Relaxed structures: P-3m1 Ba5Ta4O15(0001) on Pn-3m Cu2O(111)

1 cell of Ba5Ta4O15(0001) on 1 of Cu2O(111), with [1-210] along [10-1]; the film is strained by +3.8% and +3.8% in the plane and −2.3% along its normal. The learned potential PET-MAD placed the film on the substrate, for up to three pairs of terminations. DFT then relaxed up to 6 Å on each side of the interface, with the rest of the substrate held and the rest of the film rigid, and the same atoms of each slab alone.

The interface (10 Ba, 36 Cu, 48 O and 8 Ta atoms), relaxed in r2SCAN+rVV10:
102
Lattice="5.996 0 0 -2.998 5.1927 0 0 0 57.6" pbc="T T F"
O 3 1.224 7.207
Cu 1.522 0.423 7.862
Cu 4.491 0.457 7.877
Cu 2.971 2.905 7.872
Cu 0.072 2.359 8.098
O 2.999 4.689 8.362
O -0.015 3.45 9.649
Cu 3.003 4.962 10.199
Cu -0.007 5.174 10.227
Cu -1.495 2.601 10.314
Cu 1.473 2.615 10.329
O 2.986 1.71 10.836
O 0 0 12.033
Cu 0 1.731 12.645
Cu 2.998 1.731 12.645
Cu -1.499 4.327 12.645
Cu 1.499 4.327 12.645
O 0 3.462 13.257
O 2.998 1.731 14.481
Cu 1.499 0.865 15.093
Cu 4.497 0.865 15.093
Cu 0 3.462 15.093
Cu 2.998 3.462 15.093
O 0 0 15.705
O 0 3.462 16.929
Cu 0 0 17.541
Cu 2.998 0 17.541
Cu -1.499 2.596 17.541
Cu 1.499 2.596 17.541
O 2.998 1.731 18.153
O 0 0 19.377
Cu 0 1.731 19.989
Cu 2.998 1.731 19.989
Cu -1.499 4.327 19.989
Cu 1.499 4.327 19.989
O 0 3.462 20.601
O 2.998 1.731 21.825
Cu 1.499 0.865 22.437
Cu 4.497 0.865 22.437
Cu 0 3.462 22.437
Cu 2.998 3.462 22.437
O 2.998 5.192 23.049
O -0.013 3.441 24.247
Cu 2.927 0.042 24.795
Cu 1.511 2.503 24.811
Cu 0.139 0.052 24.89
Cu 4.485 2.571 24.919
O 3.002 1.718 25.622
Cu 1.456 4.327 26.52
O 0.099 0.001 26.751
Cu 0.098 1.794 27.121
Cu -1.342 4.302 27.118
Cu 3.026 1.632 27.518
O 0.206 3.522 27.614
O 2.971 1.575 29.407
Ba 1.745 4.332 29.47
O 0.149 1.559 29.841
O -1.486 4.348 29.848
Ta 1.657 0.827 30.558
Ba -1.322 2.566 31.705
O 1.745 2.657 31.941
O 0.283 5.176 31.94
O -2.831 5.166 32.083
Ta 1.706 4.318 33.021
Ba 1.683 0.844 34.205
O 4.68 0.844 34.205
O 0.185 3.438 34.205
O 3.18 3.439 34.205
Ta -1.315 2.574 35.404
O 0.13 1.724 36.414
O 3.225 1.745 36.417
O -1.304 4.251 36.415
Ba 1.683 4.305 36.653
Ta 1.682 0.842 37.834
O 3.165 0.101 38.665
O 1.581 2.497 38.666
O -2.698 5.122 38.667
Ba -1.315 2.573 39.159
Ba 1.681 4.305 40.761
O 0.201 1.588 41.252
O 3.071 1.751 41.255
O -1.223 4.38 41.254
Ta 1.682 0.843 42.084
Ba -1.316 2.575 43.266
O 1.67 2.629 43.502
O -2.854 5.132 43.503
O 0.235 5.153 43.504
Ta 1.682 4.305 44.515
Ba 1.683 0.844 45.713
O 4.68 0.844 45.713
O 0.185 3.438 45.713
O 3.18 3.439 45.713
Ta -1.317 2.574 46.902
O 0.075 1.664 47.936
O 3.199 1.823 47.936
O -1.224 4.232 47.937
Ba 1.68 4.307 48.263
Ta 1.678 0.844 49.383
O 3.228 0.268 50.193
O 1.399 2.471 50.197
O -2.59 4.98 50.195
Ba -1.319 2.579 50.438

The strained slab of P-3m1 Ba5Ta4O15(0001) alone (10 Ba, 30 O and 8 Ta atoms), relaxed in r2SCAN+rVV10:
48
Lattice="5.996 0 0 -2.998 5.1927 0 0 0 34.56" pbc="T T F"
Ba 1.708 4.296 6.814
O 3.25 1.404 7.047
O 0.438 1.881 7.046
O -1.568 4.401 7.048
Ta 1.706 0.832 7.873
Ba -1.291 2.563 8.98
O 0.1 0.005 9.308
O 1.794 2.633 9.307
O 0.226 5.045 9.308
Ta 1.706 4.292 10.35
Ba 1.706 0.831 11.528
O 4.703 0.831 11.528
O 0.208 3.425 11.528
O 3.203 3.426 11.528
Ta -1.292 2.56 12.727
O 0.154 1.711 13.737
O 3.248 1.732 13.74
O -1.281 4.238 13.738
Ba 1.706 4.292 13.976
Ta 1.706 0.829 15.157
O 3.189 0.088 15.988
O 1.604 2.484 15.989
O -2.675 5.108 15.99
Ba -1.292 2.56 16.482
Ba 1.705 4.292 18.084
O 0.224 1.575 18.576
O 3.094 1.738 18.578
O -1.2 4.367 18.577
Ta 1.705 0.83 19.407
Ba -1.292 2.562 20.589
O 1.693 2.616 20.825
O -2.831 5.119 20.826
O 0.258 5.139 20.827
Ta 1.706 4.292 21.838
Ba 1.706 0.831 23.036
O 4.703 0.831 23.036
O 0.208 3.425 23.036
O 3.203 3.426 23.036
Ta -1.293 2.561 24.225
O 0.098 1.651 25.259
O 3.222 1.81 25.259
O -1.2 4.219 25.26
Ba 1.703 4.294 25.586
Ta 1.701 0.831 26.706
O 3.251 0.255 27.516
O 1.423 2.458 27.52
O -2.566 4.967 27.518
Ba -1.296 2.565 27.761
